Relaxed structures: Pb(001) on V-ended V2AlC(0001) (211 MAX structure)

The metal film is strained to fit the substrate, and the learned potential PET-MAD placed it. DFT then relaxed the substrate's upper half and the film's two nearest planes, with the rest of the film rigid.

The strained film alone (28 Pb atoms), relaxed in r2SCAN+rVV10:
28
Lattice="-1.44 7.4824 0 -11.5199 0 0 0 0 32.2823" pbc="T T F"
Pb -1.377 0.692 19.084
Pb -5.087 1.762 19.086
Pb -8.375 2.782 19.096
Pb -12.083 3.931 19.072
Pb -3.875 4.956 19.088
Pb -7.36 6.022 19.127
Pb -10.963 7.136 19.095
Pb -7.199 0.672 21.417
Pb -10.708 1.808 21.406
Pb -2.711 2.808 21.403
Pb -6.136 3.893 21.434
Pb -9.725 4.981 21.361
Pb -1.677 6.061 21.423
Pb -5.122 7.137 21.386
Pb -1.451 0.678 24.081
Pb -4.948 1.747 24.081
Pb -8.445 2.816 24.081
Pb -11.942 3.885 24.081
Pb -3.92 4.954 24.081
Pb -7.417 6.023 24.081
Pb -10.914 7.091 24.081
Pb -7.211 0.678 26.558
Pb -10.708 1.747 26.558
Pb -2.685 2.816 26.558
Pb -6.182 3.885 26.558
Pb -9.679 4.954 26.558
Pb -1.657 6.023 26.558
Pb -5.154 7.091 26.558

The substrate's slab alone (24 Al, 24 C and 48 V atoms), relaxed in r2SCAN+rVV10:
96
Lattice="-1.44 7.4824 0 -11.5199 0 0 0 0 32.2823" pbc="T T F"
Al -11.519 1.662 5.5
Al -8.639 1.662 5.5
Al -5.759 1.662 5.5
Al -2.879 1.662 5.5
Al -10.079 4.156 5.5
Al -7.199 4.156 5.5
Al -4.319 4.156 5.5
Al -1.439 4.156 5.5
Al -11.519 6.65 5.5
Al -8.639 6.65 5.5
Al -5.759 6.65 5.5
Al -2.879 6.65 5.5
V -10.08 0.831 7.651
V -7.2 0.831 7.651
V -4.32 0.831 7.651
V -1.44 0.831 7.651
V -11.52 3.326 7.651
V -8.64 3.326 7.651
V -5.76 3.326 7.651
V -2.88 3.326 7.651
V -10.08 5.82 7.651
V -7.2 5.82 7.651
V -4.32 5.82 7.651
V -1.44 5.82 7.651
C -8.64 0 8.779
C -5.76 0 8.779
C -2.88 0 8.779
C 0 0 8.779
C -10.08 2.494 8.779
C -7.2 2.494 8.779
C -4.32 2.494 8.779
C -1.44 2.494 8.779
C -11.52 4.988 8.779
C -8.64 4.988 8.779
C -5.76 4.988 8.779
C -2.88 4.988 8.779
V -11.52 1.663 9.905
V -8.64 1.663 9.905
V -5.76 1.663 9.905
V -2.88 1.663 9.905
V -10.08 4.157 9.905
V -7.2 4.157 9.905
V -4.32 4.157 9.905
V -1.44 4.157 9.905
V -11.52 6.651 9.905
V -8.64 6.651 9.905
V -5.76 6.651 9.905
V -2.88 6.651 9.905
Al -10.08 0.831 12.056
Al -7.2 0.831 12.056
Al -4.32 0.831 12.056
Al -1.44 0.831 12.056
Al -11.52 3.325 12.056
Al -8.64 3.325 12.056
Al -5.76 3.325 12.056
Al -2.88 3.325 12.056
Al -10.08 5.82 12.056
Al -7.2 5.82 12.056
Al -4.32 5.82 12.056
Al -1.44 5.82 12.056
V -11.522 1.661 14.214
V -8.642 1.661 14.214
V -5.762 1.661 14.214
V -2.882 1.661 14.214
V -10.082 4.155 14.214
V -7.202 4.155 14.214
V -4.322 4.155 14.214
V -1.442 4.155 14.214
V -11.522 6.649 14.214
V -8.642 6.649 14.214
V -5.762 6.649 14.214
V -2.882 6.649 14.214
C -10.082 2.492 15.363
C -7.202 2.492 15.363
C -4.322 2.492 15.363
C -1.442 2.492 15.363
C -11.522 4.986 15.363
C -8.642 4.986 15.363
C -5.762 4.986 15.363
C -2.882 4.986 15.363
C -10.082 7.48 15.363
C -7.202 7.48 15.363
C -4.322 7.48 15.363
C -1.442 7.48 15.363
V -10.082 0.829 16.408
V -7.202 0.829 16.408
V -4.322 0.829 16.408
V -1.442 0.829 16.408
V -11.522 3.323 16.408
V -8.642 3.323 16.408
V -5.762 3.323 16.408
V -2.882 3.323 16.408
V -10.082 5.817 16.408
V -7.202 5.817 16.408
V -4.322 5.817 16.408
V -1.442 5.817 16.408

The strained film alone (28 Pb atoms), relaxed in r2SCAN+rVV10:
28
Lattice="-1.44 7.4824 0 -11.5199 0 0 0 0 32.2823" pbc="T T F"
Pb -1.048 0.261 18.701
Pb -4.545 1.33 18.701
Pb -8.043 2.399 18.701
Pb -11.54 3.468 18.701
Pb -3.517 4.537 18.701
Pb -7.014 5.606 18.701
Pb -10.511 6.674 18.701
Pb -6.809 0.261 21.01
Pb -10.306 1.33 21.01
Pb -2.283 2.399 21.01
Pb -5.78 3.468 21.01
Pb -9.278 4.537 21.01
Pb -1.255 5.606 21.01
Pb -4.752 6.675 21.01
Pb -1.049 0.263 23.658
Pb -4.546 1.332 23.658
Pb -8.043 2.401 23.658
Pb -11.54 3.47 23.658
Pb -3.517 4.539 23.658
Pb -7.014 5.608 23.658
Pb -10.512 6.677 23.658
Pb -6.809 0.263 26.135
Pb -10.306 1.332 26.135
Pb -2.283 2.401 26.135
Pb -5.78 3.47 26.135
Pb -9.277 4.539 26.135
Pb -1.255 5.608 26.135
Pb -4.752 6.677 26.135
